Relaxed surfaces of Li2CdTe2 (P3m1)

Miller indices refer to the conventional cell with roughly a = 4.5 Å, c = 7.3 Å. A slab's termination, or an adsorbate's site, needn't be the most stable one. Unless it was free, the lattice is the bulk crystal's, which may come from another functional.

A (01-13) slab (6 Cd, 12 Li and 12 Te atoms), relaxed in r2SCAN+rVV10 with the first 13 atoms held:
30
Lattice="4.5368 0 0 -2.2684 13.8753 0 0 0 27.7262" pbc="T T F"
Cd 2.268 10.142 11.577
Li 2.268 6.917 11.805
Te 0 5.313 11.905
Li 2.268 3.56 12.245
Te 0 1.295 13.409
Cd 0 13.479 13.65
Li 0 10.254 13.878
Te 2.268 8.65 13.978
Li 0 6.898 14.317
Te 2.268 4.633 15.482
Cd 0 2.942 15.723
Li 2.268 13.592 15.951
Te 0 11.988 16.051
Te 0 5.138 7.181
Cd 2.268 3.801 7.943
Te 2.268 8.518 9.311
Cd 0 6.875 9.462
Te 2.268 1.861 9.898
Li 0 3.464 9.876
Li 0 0.263 10.457
Te 0 11.874 11.373
Li 2.268 9.981 16.396
Cd 2.268 6.511 17.628
Te 0 8.193 17.773
Li 2.268 3.262 17.988
Li 0 13.843 18.015
Te 0 1.493 18.225
Li 0 6.582 19.937
Li 0 3.512 20.122
Te 2.268 4.988 20.181

A (11-20) slab (6 Cd, 12 Li and 12 Te atoms), relaxed in r2SCAN+rVV10:
30
Lattice="7.3205 0 0 0 7.858 0 0 0 25.722" pbc="T T F"
Te 5.367 2.466 6.865
Li 2.513 2.659 7.011
Te 1.725 5.326 7.118
Cd 4.401 4.9 7.66
Li 0.231 7.561 7.793
Cd 4.503 1.428 9.29
Li 0.54 4.039 9.308
Te 1.652 1.398 9.414
Li 2.605 6.629 9.436
Te 5.562 6.607 9.545
Te 5.58 2.639 11.644
Li 0.493 0.09 11.725
Li 2.581 2.67 11.69
Te 1.673 5.308 11.727
Cd 4.489 5.24 11.851
Cd 4.489 1.311 13.871
Te 1.673 1.379 13.995
Li 0.493 4.019 13.997
Li 2.581 6.599 14.032
Te 5.58 6.568 14.078
Te 5.562 2.678 16.177
Li 2.605 2.7 16.286
Te 1.652 5.327 16.308
Li 0.54 0.11 16.414
Cd 4.503 5.357 16.432
Li 0.231 3.632 17.929
Cd 4.401 0.971 18.062
Te 1.725 1.397 18.604
Li 2.513 6.588 18.711
Te 5.367 6.395 18.857

A (01-12) slab (6 Cd, 12 Li and 12 Te atoms), relaxed in r2SCAN+rVV10 with the first 15 atoms held:
30
Lattice="4.5368 0 0 0 10.7395 0 0 0 30.0503" pbc="T T F"
Li 2.268 3.162 11.931
Te 0 4.947 11.936
Li 2.268 6.54 12.148
Cd 2.268 9.749 12.546
Te 0 0.715 12.636
Li 0 6.037 14.609
Te 2.268 7.822 14.615
Li 0 9.415 14.826
Cd 0 1.884 15.224
Te 2.268 3.59 15.315
Li 2.268 8.912 17.288
Te 0 10.697 17.293
Li 2.268 1.55 17.504
Cd 2.268 4.759 17.903
Te 0 6.465 17.993
Te 0 5.695 7.209
Cd 2.268 4.227 7.745
Te 2.268 1.947 9.264
Li 0 3.455 9.632
Li 0 0.259 9.69
Cd 0 6.852 9.802
Te 2.268 8.588 9.962
Li 0 0.833 19.97
Te 2.268 2.836 20.004
Li 0 4.494 20.158
Cd 0 7.845 20.475
Te 2.268 9.502 20.828
Li 2.268 4.429 22.242
Te 0 5.894 22.637
Li 2.268 7.504 22.694

A (0001) slab (2 Cd, 4 Li and 4 Te atoms), relaxed in r2SCAN+rVV10 with the first 4 atoms held:
10
Lattice="4.5368 0 0 -2.2684 3.929 0 0 0 26.8372" pbc="T T F"
Cd 0 2.619 11.23
Te 2.268 1.31 12.327
Li 0 0 14.511
Te 0 2.619 15.723
Li 0 0 7.605
Te 0 2.619 8.261
Li 2.268 1.31 9.476
Li 2.268 1.31 16.778
Cd 0 2.619 18.691
Te 2.268 1.31 19.625

A (0001) slab (6 Cd, 12 Li and 12 Te atoms), relaxed in r2SCAN+rVV10 with the first 12 atoms held:
30
Lattice="7.858 0 0 3.929 6.8052 0 0 0 29.021" pbc="T T F"
Te 5.239 0 12.327
Te 1.31 2.268 12.327
Te 5.239 4.537 12.327
Li 0 0 14.511
Li 3.929 2.268 14.511
Li 7.858 4.537 14.511
Te 2.619 0 15.723
Te 6.548 2.268 15.723
Te 2.619 4.537 15.723
Li 5.239 0 16.655
Li 1.31 2.268 16.655
Li 5.239 4.537 16.655
Li 0 0 7.749
Li 3.929 2.268 7.749
Te 2.607 0.021 8.395
Te 6.536 2.248 8.395
Te 2.643 4.537 8.395
Li 9.13 2.333 9.316
Li 5.313 4.537 9.316
Li 9.13 6.741 9.316
Cd 2.611 0.014 11.221
Cd 6.54 2.254 11.221
Cd 2.635 4.537 11.221
Cd 6.558 2.285 18.543
Cd 10.458 4.537 18.543
Cd 6.558 6.789 18.543
Te 5.242 0.006 19.665
Te 1.313 2.263 19.665
Te 5.232 4.537 19.665
Li 7.858 4.537 20.533
